Relaxed structures from a DFT study of an adlayer of CO on Co/Si-terminated CoSi2(110)

They can include metastable forms and reference structures, such as a clean host or a free molecule. Learned potentials proposed many of the starting structures, and made any amorphous part.

A slab (C6Co30O6Si60), relaxed in rev-vdW-DF2 with the first 54 atoms held:
102
Lattice="11.3475 0 0 -3.7825 10.6985 0 0 0 25" pbc="T T F"
Co 0 0 6
Si 6.935 0.446 6
Si 9.456 1.337 6
Co 5.043 1.783 6
Si 0.63 2.229 6
Si 3.152 3.12 6
Co -1.261 3.566 6
Si 5.674 4.012 6
Si 8.195 4.904 6
Co 3.783 5.349 6
Si -0.63 5.795 6
Si 1.891 6.687 6
Co -2.522 7.132 6
Si 4.413 7.578 6
Si 6.935 8.47 6
Co 2.522 8.915 6
Si -1.891 9.361 6
Si 0.63 10.253 6
Si 1.261 0.446 7.891
Co 8.195 0.892 7.891
Si 3.783 1.337 7.891
Si 6.304 2.229 7.891
Co 1.891 2.675 7.891
Si 8.826 3.12 7.891
Si 0 4.012 7.891
Co 6.935 4.458 7.891
Si 2.522 4.904 7.891
Si 5.043 5.795 7.891
Co 0.63 6.241 7.891
Si 7.565 6.687 7.891
Si -1.261 7.578 7.891
Co 5.674 8.024 7.891
Si 1.261 8.47 7.891
Si 3.782 9.361 7.891
Co -0.63 9.807 7.891
Si 6.304 10.253 7.891
Co 0 0 9.783
Si 6.935 0.446 9.783
Si 9.456 1.337 9.783
Co 5.043 1.783 9.783
Si 0.63 2.229 9.783
Si 3.152 3.12 9.783
Co -1.261 3.566 9.783
Si 5.674 4.012 9.783
Si 8.195 4.904 9.783
Co 3.783 5.349 9.783
Si -0.63 5.795 9.783
Si 1.891 6.687 9.783
Co -2.522 7.132 9.783
Si 4.413 7.578 9.783
Si 6.935 8.47 9.783
Co 2.522 8.915 9.783
Si -1.891 9.361 9.783
Si 0.63 10.253 9.783
Co 8.195 0.892 11.608
Co 1.891 2.675 11.608
Co 6.934 4.458 11.608
Co 0.63 6.241 11.608
Co 5.674 8.024 11.608
Co -0.631 9.807 11.608
Si 1.23 0.44 11.735
Si 3.813 1.343 11.734
Si 6.273 2.223 11.735
Si 8.857 3.126 11.735
Si -0.03 4.007 11.735
Si 2.552 4.909 11.735
Si 5.012 5.789 11.735
Si 7.596 6.692 11.735
Si -1.291 7.572 11.735
Si 1.291 8.475 11.735
Si 3.751 9.356 11.735
Si 6.335 10.259 11.735
Si 7.023 0.475 13.582
Si 9.367 1.309 13.582
Si 0.719 2.257 13.581
Si 3.062 3.093 13.581
Si 5.762 4.04 13.581
Si 8.106 4.875 13.582
Si -0.542 5.823 13.581
Si 1.802 6.658 13.581
Si 4.502 7.607 13.581
Si 6.845 8.441 13.582
Si -1.802 9.39 13.581
Si 0.541 10.224 13.581
Co 0.001 0 13.723
Co 5.042 1.783 13.723
Co -1.26 3.566 13.723
Co 3.782 5.349 13.723
Co -2.521 7.133 13.723
Co 2.521 8.915 13.723
C 0.005 0 15.489
C 5.032 1.781 15.488
C -1.257 3.567 15.489
C 3.78 5.349 15.488
C -2.519 7.135 15.489
C 2.521 8.913 15.488
O 0.007 0 16.642
O 5.021 1.778 16.641
O -1.256 3.566 16.642
O 3.78 5.35 16.642
O -2.519 7.136 16.642
O 2.522 8.912 16.642

A slab (C7Co30O7Si60), relaxed in rev-vdW-DF2 with the first 54 atoms held:
104
Lattice="11.3475 0 0 -3.7825 10.6985 0 0 0 25" pbc="T T F"
Co 0 0 6
Si 6.935 0.446 6
Si 9.456 1.337 6
Co 5.043 1.783 6
Si 0.63 2.229 6
Si 3.152 3.12 6
Co -1.261 3.566 6
Si 5.674 4.012 6
Si 8.195 4.904 6
Co 3.783 5.349 6
Si -0.63 5.795 6
Si 1.891 6.687 6
Co -2.522 7.132 6
Si 4.413 7.578 6
Si 6.935 8.47 6
Co 2.522 8.915 6
Si -1.891 9.361 6
Si 0.63 10.253 6
Si 1.261 0.446 7.891
Co 8.195 0.892 7.891
Si 3.783 1.337 7.891
Si 6.304 2.229 7.891
Co 1.891 2.675 7.891
Si 8.826 3.12 7.891
Si 0 4.012 7.891
Co 6.935 4.458 7.891
Si 2.522 4.904 7.891
Si 5.043 5.795 7.891
Co 0.63 6.241 7.891
Si 7.565 6.687 7.891
Si -1.261 7.578 7.891
Co 5.674 8.024 7.891
Si 1.261 8.47 7.891
Si 3.782 9.361 7.891
Co -0.63 9.807 7.891
Si 6.304 10.253 7.891
Co 0 0 9.783
Si 6.935 0.446 9.783
Si 9.456 1.337 9.783
Co 5.043 1.783 9.783
Si 0.63 2.229 9.783
Si 3.152 3.12 9.783
Co -1.261 3.566 9.783
Si 5.674 4.012 9.783
Si 8.195 4.904 9.783
Co 3.783 5.349 9.783
Si -0.63 5.795 9.783
Si 1.891 6.687 9.783
Co -2.522 7.132 9.783
Si 4.413 7.578 9.783
Si 6.935 8.47 9.783
Co 2.522 8.915 9.783
Si -1.891 9.361 9.783
Si 0.63 10.253 9.783
Co 1.883 2.679 11.601
Co 6.932 4.458 11.613
Co 0.63 6.241 11.601
Co 5.676 8.024 11.613
Co -0.622 9.803 11.6
Si 1.244 0.44 11.718
Co 8.195 0.892 11.696
Si 3.799 1.343 11.719
Si 6.27 2.232 11.729
Si 8.847 3.134 11.727
Si -0.03 4.013 11.721
Si 2.549 4.912 11.726
Si 5.008 5.79 11.733
Si 7.601 6.692 11.733
Si -1.288 7.57 11.726
Si 1.29 8.468 11.721
Si 3.761 9.347 11.727
Si 6.338 10.249 11.73
Si 6.869 0.421 13.544
Si 9.522 1.361 13.544
Si 0.721 2.262 13.577
Si 3.044 3.108 13.57
Si 5.747 4.045 13.57
Si 8.111 4.887 13.573
Si -0.536 5.841 13.575
Si 1.797 6.639 13.575
Si 4.497 7.595 13.573
Si 6.862 8.437 13.57
Si -1.783 9.373 13.57
Si 0.54 10.22 13.577
Co 4.989 1.809 13.706
Co -1.244 3.617 13.706
Co 3.776 5.348 13.724
Co -2.515 7.134 13.724
Co 2.504 8.864 13.706
Co -3.727 10.673 13.706
C 8.196 0.889 14.977
C 5.007 1.815 15.472
C -1.261 3.611 15.472
C 3.758 5.34 15.489
C -2.491 7.144 15.489
C 2.515 8.868 15.472
C -3.738 10.669 15.472
O 8.197 0.887 16.164
O 5.017 1.818 16.625
O -1.27 3.607 16.625
O 3.745 5.335 16.642
O -2.475 7.15 16.642
O 2.518 8.871 16.625
O -3.743 10.67 16.625

A slab (C7Co30O7Si60), relaxed in rev-vdW-DF2 with the first 54 atoms held:
104
Lattice="11.3475 0 0 -3.7825 10.6985 0 0 0 25" pbc="T T F"
Co 0 0 6
Si 6.935 0.446 6
Si 9.456 1.337 6
Co 5.043 1.783 6
Si 0.63 2.229 6
Si 3.152 3.12 6
Co -1.261 3.566 6
Si 5.674 4.012 6
Si 8.195 4.904 6
Co 3.783 5.349 6
Si -0.63 5.795 6
Si 1.891 6.687 6
Co -2.522 7.132 6
Si 4.413 7.578 6
Si 6.935 8.47 6
Co 2.522 8.915 6
Si -1.891 9.361 6
Si 0.63 10.253 6
Si 1.261 0.446 7.891
Co 8.195 0.892 7.891
Si 3.783 1.337 7.891
Si 6.304 2.229 7.891
Co 1.891 2.675 7.891
Si 8.826 3.12 7.891
Si 0 4.012 7.891
Co 6.935 4.458 7.891
Si 2.522 4.904 7.891
Si 5.043 5.795 7.891
Co 0.63 6.241 7.891
Si 7.565 6.687 7.891
Si -1.261 7.578 7.891
Co 5.674 8.024 7.891
Si 1.261 8.47 7.891
Si 3.782 9.361 7.891
Co -0.63 9.807 7.891
Si 6.304 10.253 7.891
Co 0 0 9.783
Si 6.935 0.446 9.783
Si 9.456 1.337 9.783
Co 5.043 1.783 9.783
Si 0.63 2.229 9.783
Si 3.152 3.12 9.783
Co -1.261 3.566 9.783
Si 5.674 4.012 9.783
Si 8.195 4.904 9.783
Co 3.783 5.349 9.783
Si -0.63 5.795 9.783
Si 1.891 6.687 9.783
Co -2.522 7.132 9.783
Si 4.413 7.578 9.783
Si 6.935 8.47 9.783
Co 2.522 8.915 9.783
Si -1.891 9.361 9.783
Si 0.63 10.253 9.783
Co 8.198 0.892 11.613
Co 1.9 2.67 11.601
Co 0.622 6.245 11.601
Co 5.671 8.024 11.613
Co -0.63 9.807 11.601
Si 1.233 0.438 11.726
Si 3.812 1.336 11.721
Si 6.282 2.215 11.727
Si 8.86 3.117 11.73
Si -0.016 4.006 11.718
Co 6.935 4.457 11.696
Si 2.538 4.91 11.719
Si 5.01 5.799 11.73
Si 7.587 6.7 11.727
Si -1.29 7.579 11.721
Si 1.289 8.477 11.726
Si 3.747 9.356 11.733
Si 6.34 10.258 11.733
Si 5.609 3.987 13.544
Si 8.261 4.928 13.544
Si 7.019 0.463 13.573
Si 9.383 1.305 13.57
Si 0.739 2.241 13.57
Si 3.061 3.088 13.577
Si -0.539 5.828 13.577
Si 1.784 6.674 13.57
Si 4.486 7.611 13.57
Si 6.85 8.453 13.573
Si -1.797 9.408 13.575
Si 0.537 10.205 13.575
Co 0.007 0.002 13.724
Co 5.026 1.732 13.706
Co -1.205 3.54 13.706
Co 3.728 5.375 13.706
Co -2.504 7.183 13.706
Co 2.515 8.913 13.724
C 6.935 4.457 14.977
C 0.024 0.01 15.489
C 5.036 1.735 15.472
C -1.216 3.537 15.472
C 3.749 5.379 15.473
C -2.515 7.179 15.472
C 2.498 8.906 15.489
O 6.936 4.456 16.164
O 0.036 0.016 16.642
O 5.038 1.738 16.625
O -1.222 3.537 16.625
O 3.764 5.379 16.625
O -2.519 7.177 16.625
O 2.485 8.901 16.642

A slab (C7Co30O7Si60), relaxed in rev-vdW-DF2 with the first 54 atoms held:
104
Lattice="11.3475 0 0 -3.7825 10.6985 0 0 0 25" pbc="T T F"
Co 0 0 6
Si 6.935 0.446 6
Si 9.456 1.337 6
Co 5.043 1.783 6
Si 0.63 2.229 6
Si 3.152 3.12 6
Co -1.261 3.566 6
Si 5.674 4.012 6
Si 8.195 4.904 6
Co 3.783 5.349 6
Si -0.63 5.795 6
Si 1.891 6.687 6
Co -2.522 7.132 6
Si 4.413 7.578 6
Si 6.935 8.47 6
Co 2.522 8.915 6
Si -1.891 9.361 6
Si 0.63 10.253 6
Si 1.261 0.446 7.891
Co 8.195 0.892 7.891
Si 3.783 1.337 7.891
Si 6.304 2.229 7.891
Co 1.891 2.675 7.891
Si 8.826 3.12 7.891
Si 0 4.012 7.891
Co 6.935 4.458 7.891
Si 2.522 4.904 7.891
Si 5.043 5.795 7.891
Co 0.63 6.241 7.891
Si 7.565 6.687 7.891
Si -1.261 7.578 7.891
Co 5.674 8.024 7.891
Si 1.261 8.47 7.891
Si 3.782 9.361 7.891
Co -0.63 9.807 7.891
Si 6.304 10.253 7.891
Co 0 0 9.783
Si 6.935 0.446 9.783
Si 9.456 1.337 9.783
Co 5.043 1.783 9.783
Si 0.63 2.229 9.783
Si 3.152 3.12 9.783
Co -1.261 3.566 9.783
Si 5.674 4.012 9.783
Si 8.195 4.904 9.783
Co 3.783 5.349 9.783
Si -0.63 5.795 9.783
Si 1.891 6.687 9.783
Co -2.522 7.132 9.783
Si 4.413 7.578 9.783
Si 6.935 8.47 9.783
Co 2.522 8.915 9.783
Si -1.891 9.361 9.783
Si 0.63 10.253 9.783
Co 8.198 0.892 11.613
Co 1.9 2.67 11.6
Co 0.622 6.246 11.6
Co 5.671 8.024 11.613
Co -0.63 9.807 11.601
Si 1.234 0.438 11.726
Si 3.812 1.336 11.721
Si 6.282 2.215 11.728
Si 8.86 3.117 11.73
Si -0.016 4.006 11.718
Co 6.935 4.458 11.697
Si 2.538 4.91 11.718
Si 5.009 5.799 11.73
Si 7.587 6.701 11.728
Si -1.291 7.579 11.721
Si 1.289 8.478 11.727
Si 3.747 9.356 11.733
Si 6.341 10.258 11.734
Si 5.608 3.987 13.544
Si 8.261 4.928 13.545
Si 7.019 0.465 13.573
Si 9.384 1.304 13.572
Si 0.739 2.243 13.569
Si 3.061 3.087 13.576
Si -0.54 5.829 13.577
Si 1.783 6.676 13.571
Si 4.487 7.609 13.57
Si 6.85 8.454 13.574
Si -1.796 9.407 13.574
Si 0.537 10.204 13.576
Co 0.01 0.003 13.724
Co 5.025 1.732 13.706
Co -1.205 3.541 13.706
Co 3.726 5.374 13.706
Co -2.504 7.183 13.706
Co 2.517 8.914 13.724
C 6.934 4.457 14.978
C 0.06 0.021 15.489
C 5.023 1.733 15.472
C -1.216 3.537 15.473
C 3.728 5.373 15.473
C -2.517 7.18 15.472
C 2.518 8.915 15.489
O 6.933 4.456 16.164
O 0.097 0.034 16.641
O 5.017 1.734 16.625
O -1.22 3.537 16.625
O 3.727 5.369 16.625
O -2.521 7.177 16.625
O 2.521 8.916 16.642

A slab (C7Co30O7Si60), relaxed in rev-vdW-DF2 with the first 54 atoms held:
104
Lattice="11.3475 0 0 -3.7825 10.6985 0 0 0 25" pbc="T T F"
Co 0 0 6
Si 6.935 0.446 6
Si 9.456 1.337 6
Co 5.043 1.783 6
Si 0.63 2.229 6
Si 3.152 3.12 6
Co -1.261 3.566 6
Si 5.674 4.012 6
Si 8.195 4.904 6
Co 3.783 5.349 6
Si -0.63 5.795 6
Si 1.891 6.687 6
Co -2.522 7.132 6
Si 4.413 7.578 6
Si 6.935 8.47 6
Co 2.522 8.915 6
Si -1.891 9.361 6
Si 0.63 10.253 6
Si 1.261 0.446 7.891
Co 8.195 0.892 7.891
Si 3.783 1.337 7.891
Si 6.304 2.229 7.891
Co 1.891 2.675 7.891
Si 8.826 3.12 7.891
Si 0 4.012 7.891
Co 6.935 4.458 7.891
Si 2.522 4.904 7.891
Si 5.043 5.795 7.891
Co 0.63 6.241 7.891
Si 7.565 6.687 7.891
Si -1.261 7.578 7.891
Co 5.674 8.024 7.891
Si 1.261 8.47 7.891
Si 3.782 9.361 7.891
Co -0.63 9.807 7.891
Si 6.304 10.253 7.891
Co 0 0 9.783
Si 6.935 0.446 9.783
Si 9.456 1.337 9.783
Co 5.043 1.783 9.783
Si 0.63 2.229 9.783
Si 3.152 3.12 9.783
Co -1.261 3.566 9.783
Si 5.674 4.012 9.783
Si 8.195 4.904 9.783
Co 3.783 5.349 9.783
Si -0.63 5.795 9.783
Si 1.891 6.687 9.783
Co -2.522 7.132 9.783
Si 4.413 7.578 9.783
Si 6.935 8.47 9.783
Co 2.522 8.915 9.783
Si -1.891 9.361 9.783
Si 0.63 10.253 9.783
Co 8.254 0.733 11.65
Co 1.868 2.714 11.573
Co 0.63 6.35 11.582
Co 5.696 7.957 11.616
Co -0.663 9.814 11.591
Si 1.201 0.462 11.732
Si 3.652 1.314 11.688
Si 5.945 2.21 11.745
Si 9.118 3.332 11.741
Si 0.102 4.131 11.683
Si 2.526 4.967 11.716
Si 5.016 5.773 11.742
Si 7.597 6.684 11.74
Si -1.314 7.604 11.732
Si 1.293 8.556 11.744
Si 3.78 9.274 11.723
Si 6.362 10.182 11.722
Co 6.961 4.371 11.945
C 7.654 2.428 12.427
Si 6.657 0.48 13.496
Si 9.662 1.536 13.484
Si 0.784 2.306 13.599
Si 2.971 3.159 13.585
Si 5.432 4.01 13.594
Si 8.387 5.046 13.587
Si -0.48 5.99 13.607
Si 1.785 6.768 13.57
Si 4.487 7.628 13.604
Si 6.837 8.46 13.604
Si -1.84 9.435 13.577
Si 0.426 10.186 13.623
Co 4.798 1.765 13.703
Co -1.058 3.732 13.697
Co 3.676 5.415 13.743
Co 11.327 0.049 13.752
Co -2.511 7.229 13.76
Co 2.525 8.986 13.762
O 7.853 1.887 13.875
C 4.764 1.721 15.464
C -1.006 3.714 15.458
C 3.466 5.371 15.492
C -2.41 7.284 15.515
C 2.584 8.942 15.524
C -3.767 10.692 15.514
O 4.728 1.692 16.619
O -0.958 3.706 16.613
O 3.326 5.336 16.637
O -2.34 7.319 16.667
O 2.617 8.907 16.677
O -3.733 10.659 16.667

A slab (C8Co30O8Si60), relaxed in rev-vdW-DF2 with the first 54 atoms held:
106
Lattice="11.3475 0 0 -3.7825 10.6985 0 0 0 25" pbc="T T F"
Co 0 0 6
Si 6.935 0.446 6
Si 9.456 1.337 6
Co 5.043 1.783 6
Si 0.63 2.229 6
Si 3.152 3.12 6
Co -1.261 3.566 6
Si 5.674 4.012 6
Si 8.195 4.904 6
Co 3.783 5.349 6
Si -0.63 5.795 6
Si 1.891 6.687 6
Co -2.522 7.132 6
Si 4.413 7.578 6
Si 6.935 8.47 6
Co 2.522 8.915 6
Si -1.891 9.361 6
Si 0.63 10.253 6
Si 1.261 0.446 7.891
Co 8.195 0.892 7.891
Si 3.783 1.337 7.891
Si 6.304 2.229 7.891
Co 1.891 2.675 7.891
Si 8.826 3.12 7.891
Si 0 4.012 7.891
Co 6.935 4.458 7.891
Si 2.522 4.904 7.891
Si 5.043 5.795 7.891
Co 0.63 6.241 7.891
Si 7.565 6.687 7.891
Si -1.261 7.578 7.891
Co 5.674 8.024 7.891
Si 1.261 8.47 7.891
Si 3.782 9.361 7.891
Co -0.63 9.807 7.891
Si 6.304 10.253 7.891
Co 0 0 9.783
Si 6.935 0.446 9.783
Si 9.456 1.337 9.783
Co 5.043 1.783 9.783
Si 0.63 2.229 9.783
Si 3.152 3.12 9.783
Co -1.261 3.566 9.783
Si 5.674 4.012 9.783
Si 8.195 4.904 9.783
Co 3.783 5.349 9.783
Si -0.63 5.795 9.783
Si 1.891 6.687 9.783
Co -2.522 7.132 9.783
Si 4.413 7.578 9.783
Si 6.935 8.47 9.783
Co 2.522 8.915 9.783
Si -1.891 9.361 9.783
Si 0.63 10.253 9.783
Co 1.891 2.675 11.589
Co 0.621 6.244 11.589
Co 5.674 8.024 11.614
Co -0.621 9.803 11.589
Si 1.25 0.437 11.712
Co 8.196 0.896 11.693
Si 3.795 1.336 11.704
Si 6.275 2.223 11.729
Si 8.855 3.126 11.729
Si -0.012 4.013 11.704
Co 6.934 4.454 11.693
Si 2.533 4.912 11.712
Si 5.008 5.793 11.732
Si 7.592 6.694 11.73
Si -1.287 7.58 11.713
Si 1.287 8.468 11.713
Si 3.755 9.353 11.73
Si 6.339 10.254 11.732
Si 6.856 0.419 13.543
Si 9.537 1.368 13.543
Si 5.592 3.981 13.543
Si 8.274 4.93 13.543
Si 0.742 2.239 13.565
Si 3.041 3.11 13.565
Si -0.542 5.851 13.568
Si 1.773 6.655 13.565
Si 4.482 7.599 13.561
Si 6.865 8.449 13.561
Si -1.774 9.393 13.565
Si 0.542 10.197 13.568
Co 4.951 1.752 13.689
Co -1.169 3.597 13.689
Co 3.715 5.374 13.703
Co -2.495 7.189 13.702
Co 2.495 8.858 13.702
Co -3.715 10.674 13.703
C 8.195 0.898 14.957
C 6.935 4.451 14.957
C 4.965 1.757 15.455
C -1.183 3.591 15.456
C 3.736 5.384 15.469
C -2.522 7.188 15.468
C 2.522 8.859 15.468
C -3.74 10.663 15.469
O 8.193 0.903 16.145
O 6.936 4.446 16.145
O 4.976 1.761 16.608
O -1.193 3.587 16.608
O 3.746 5.388 16.622
O -2.536 7.187 16.621
O 2.535 8.858 16.621
O -3.754 10.658 16.622

A slab (C8Co30O8Si60), relaxed in rev-vdW-DF2 with the first 54 atoms held:
106
Lattice="11.3475 0 0 -3.7825 10.6985 0 0 0 25" pbc="T T F"
Co 0 0 6
Si 6.935 0.446 6
Si 9.456 1.337 6
Co 5.043 1.783 6
Si 0.63 2.229 6
Si 3.152 3.12 6
Co -1.261 3.566 6
Si 5.674 4.012 6
Si 8.195 4.904 6
Co 3.783 5.349 6
Si -0.63 5.795 6
Si 1.891 6.687 6
Co -2.522 7.132 6
Si 4.413 7.578 6
Si 6.935 8.47 6
Co 2.522 8.915 6
Si -1.891 9.361 6
Si 0.63 10.253 6
Si 1.261 0.446 7.891
Co 8.195 0.892 7.891
Si 3.783 1.337 7.891
Si 6.304 2.229 7.891
Co 1.891 2.675 7.891
Si 8.826 3.12 7.891
Si 0 4.012 7.891
Co 6.935 4.458 7.891
Si 2.522 4.904 7.891
Si 5.043 5.795 7.891
Co 0.63 6.241 7.891
Si 7.565 6.687 7.891
Si -1.261 7.578 7.891
Co 5.674 8.024 7.891
Si 1.261 8.47 7.891
Si 3.782 9.361 7.891
Co -0.63 9.807 7.891
Si 6.304 10.253 7.891
Co 0 0 9.783
Si 6.935 0.446 9.783
Si 9.456 1.337 9.783
Co 5.043 1.783 9.783
Si 0.63 2.229 9.783
Si 3.152 3.12 9.783
Co -1.261 3.566 9.783
Si 5.674 4.012 9.783
Si 8.195 4.904 9.783
Co 3.783 5.349 9.783
Si -0.63 5.795 9.783
Si 1.891 6.687 9.783
Co -2.522 7.132 9.783
Si 4.413 7.578 9.783
Si 6.935 8.47 9.783
Co 2.522 8.915 9.783
Si -1.891 9.361 9.783
Si 0.63 10.253 9.783
Co 1.891 2.675 11.588
Co 0.622 6.245 11.589
Co 5.674 8.024 11.616
Co -0.622 9.803 11.588
Si 1.249 0.437 11.712
Co 8.196 0.896 11.693
Si 3.793 1.337 11.702
Si 6.274 2.223 11.73
Si 8.856 3.126 11.73
Si -0.011 4.013 11.702
Co 6.934 4.453 11.693
Si 2.534 4.912 11.712
Si 5.009 5.793 11.733
Si 7.593 6.694 11.73
Si -1.286 7.58 11.712
Si 1.286 8.468 11.712
Si 3.755 9.354 11.73
Si 6.339 10.255 11.733
Si 6.853 0.42 13.544
Si 9.535 1.37 13.545
Si 5.595 3.98 13.545
Si 8.277 4.929 13.544
Si 0.743 2.237 13.563
Si 3.039 3.112 13.563
Si -0.54 5.851 13.566
Si 1.775 6.652 13.565
Si 4.48 7.6 13.562
Si 6.868 8.448 13.562
Si -1.775 9.395 13.565
Si 0.54 10.198 13.566
Co 4.947 1.752 13.688
Co -1.164 3.598 13.688
Co 3.717 5.374 13.704
Co -2.491 7.19 13.702
Co 2.491 8.858 13.702
Co -3.717 10.674 13.704
C 8.19 0.905 14.959
C 6.94 4.443 14.959
C 4.928 1.759 15.455
C -1.145 3.592 15.455
C 3.751 5.38 15.47
C -2.488 7.196 15.469
C 2.484 8.852 15.469
C -3.748 10.67 15.47
O 8.181 0.916 16.147
O 6.949 4.432 16.146
O 4.911 1.764 16.607
O -1.128 3.587 16.607
O 3.773 5.38 16.623
O -2.478 7.2 16.621
O 2.472 8.848 16.621
O -3.767 10.67 16.623

A slab (C8Co30O8Si60), relaxed in rev-vdW-DF2 with the first 54 atoms held:
106
Lattice="11.3475 0 0 -3.7825 10.6985 0 0 0 25" pbc="T T F"
Co 0 0 6
Si 6.935 0.446 6
Si 9.456 1.337 6
Co 5.043 1.783 6
Si 0.63 2.229 6
Si 3.152 3.12 6
Co -1.261 3.566 6
Si 5.674 4.012 6
Si 8.195 4.904 6
Co 3.783 5.349 6
Si -0.63 5.795 6
Si 1.891 6.687 6
Co -2.522 7.132 6
Si 4.413 7.578 6
Si 6.935 8.47 6
Co 2.522 8.915 6
Si -1.891 9.361 6
Si 0.63 10.253 6
Si 1.261 0.446 7.891
Co 8.195 0.892 7.891
Si 3.783 1.337 7.891
Si 6.304 2.229 7.891
Co 1.891 2.675 7.891
Si 8.826 3.12 7.891
Si 0 4.012 7.891
Co 6.935 4.458 7.891
Si 2.522 4.904 7.891
Si 5.043 5.795 7.891
Co 0.63 6.241 7.891
Si 7.565 6.687 7.891
Si -1.261 7.578 7.891
Co 5.674 8.024 7.891
Si 1.261 8.47 7.891
Si 3.782 9.361 7.891
Co -0.63 9.807 7.891
Si 6.304 10.253 7.891
Co 0 0 9.783
Si 6.935 0.446 9.783
Si 9.456 1.337 9.783
Co 5.043 1.783 9.783
Si 0.63 2.229 9.783
Si 3.152 3.12 9.783
Co -1.261 3.566 9.783
Si 5.674 4.012 9.783
Si 8.195 4.904 9.783
Co 3.783 5.349 9.783
Si -0.63 5.795 9.783
Si 1.891 6.687 9.783
Co -2.522 7.132 9.783
Si 4.413 7.578 9.783
Si 6.935 8.47 9.783
Co 2.522 8.915 9.783
Si -1.891 9.361 9.783
Si 0.63 10.253 9.783
Co 8.199 0.895 11.605
Co 1.901 2.672 11.606
Co 5.664 8.026 11.607
Co -0.634 9.804 11.605
Si 1.229 0.438 11.724
Si 3.815 1.333 11.719
Si 6.282 2.211 11.721
Si 8.86 3.113 11.716
Si -0.009 3.999 11.709
Co 6.937 4.452 11.691
Si 2.542 4.902 11.713
Si 5.021 5.796 11.714
Co 0.627 6.247 11.691
Si 7.574 6.7 11.709
Si -1.295 7.585 11.715
Si 1.283 8.488 11.721
Si 3.75 9.365 11.719
Si 6.336 10.261 11.724
Si 5.627 3.969 13.541
Si 8.236 4.916 13.536
Si -0.672 5.784 13.535
Si 1.935 6.732 13.541
Si 7.031 0.487 13.568
Si 9.379 1.292 13.565
Si 0.731 2.234 13.561
Si 3.079 3.079 13.564
Si 4.485 7.616 13.565
Si 6.833 8.466 13.561
Si -1.813 9.405 13.564
Si 0.534 10.211 13.569
Co 0.001 0 13.723
Co 5.03 1.726 13.708
Co -1.228 3.505 13.69
Co 3.78 5.348 13.685
Co 8.791 7.195 13.689
Co 2.536 8.973 13.708
C 6.934 4.438 14.982
C 0.626 6.268 14.982
C 0.014 0.005 15.489
C 5.072 1.738 15.474
C -1.236 3.508 15.458
C 3.764 5.337 15.454
C 8.794 7.192 15.457
C 2.506 8.963 15.474
O 6.939 4.45 16.169
O 0.616 6.263 16.169
O 0.025 0.009 16.642
O 5.098 1.749 16.626
O 10.101 3.518 16.61
O 3.751 5.328 16.606
O 8.8 7.183 16.61
O 2.489 8.952 16.627

A slab (C8Co30O8Si60), relaxed in rev-vdW-DF2 with the first 54 atoms held:
106
Lattice="11.3475 0 0 -3.7825 10.6985 0 0 0 25" pbc="T T F"
Co 0 0 6
Si 6.935 0.446 6
Si 9.456 1.337 6
Co 5.043 1.783 6
Si 0.63 2.229 6
Si 3.152 3.12 6
Co -1.261 3.566 6
Si 5.674 4.012 6
Si 8.195 4.904 6
Co 3.783 5.349 6
Si -0.63 5.795 6
Si 1.891 6.687 6
Co -2.522 7.132 6
Si 4.413 7.578 6
Si 6.935 8.47 6
Co 2.522 8.915 6
Si -1.891 9.361 6
Si 0.63 10.253 6
Si 1.261 0.446 7.891
Co 8.195 0.892 7.891
Si 3.783 1.337 7.891
Si 6.304 2.229 7.891
Co 1.891 2.675 7.891
Si 8.826 3.12 7.891
Si 0 4.012 7.891
Co 6.935 4.458 7.891
Si 2.522 4.904 7.891
Si 5.043 5.795 7.891
Co 0.63 6.241 7.891
Si 7.565 6.687 7.891
Si -1.261 7.578 7.891
Co 5.674 8.024 7.891
Si 1.261 8.47 7.891
Si 3.782 9.361 7.891
Co -0.63 9.807 7.891
Si 6.304 10.253 7.891
Co 0 0 9.783
Si 6.935 0.446 9.783
Si 9.456 1.337 9.783
Co 5.043 1.783 9.783
Si 0.63 2.229 9.783
Si 3.152 3.12 9.783
Co -1.261 3.566 9.783
Si 5.674 4.012 9.783
Si 8.195 4.904 9.783
Co 3.783 5.349 9.783
Si -0.63 5.795 9.783
Si 1.891 6.687 9.783
Co -2.522 7.132 9.783
Si 4.413 7.578 9.783
Si 6.935 8.47 9.783
Co 2.522 8.915 9.783
Si -1.891 9.361 9.783
Si 0.63 10.253 9.783
Co 8.199 0.896 11.605
Co 1.901 2.672 11.606
Co 5.664 8.027 11.605
Co -0.634 9.802 11.605
Si 1.23 0.437 11.724
Si 3.814 1.332 11.718
Si 6.281 2.21 11.722
Si 8.861 3.114 11.717
Si -0.008 4 11.709
Co 6.938 4.451 11.691
Si 2.543 4.903 11.714
Si 5.023 5.796 11.713
Co 0.627 6.248 11.691
Si 7.573 6.699 11.709
Si -1.296 7.584 11.717
Si 1.284 8.488 11.721
Si 3.751 9.367 11.717
Si 6.335 10.261 11.724
Si 5.628 3.965 13.542
Si 8.237 4.912 13.537
Si -0.672 5.786 13.537
Si 1.937 6.733 13.542
Si 7.03 0.492 13.568
Si 9.379 1.295 13.565
Si 0.733 2.232 13.559
Si 3.079 3.083 13.564
Si 4.486 7.617 13.563
Si 6.832 8.467 13.559
Si -1.814 9.403 13.565
Si 0.535 10.207 13.568
Co 0 0 13.723
Co 5.025 1.723 13.707
Co -1.221 3.506 13.69
Co 3.783 5.35 13.686
Co 8.786 7.192 13.69
Co 2.54 8.975 13.707
C 6.941 4.417 14.983
C 0.625 6.28 14.983
C 0 0 15.488
C 5.029 1.722 15.473
C -1.199 3.513 15.458
C 3.787 5.355 15.455
C 8.763 7.185 15.458
C 2.536 8.974 15.473
O 6.954 4.408 16.17
O 0.612 6.287 16.17
O 0.001 0 16.641
O 5.026 1.723 16.626
O -1.184 3.523 16.61
O 3.79 5.359 16.607
O 8.747 7.174 16.61
O 2.539 8.972 16.626
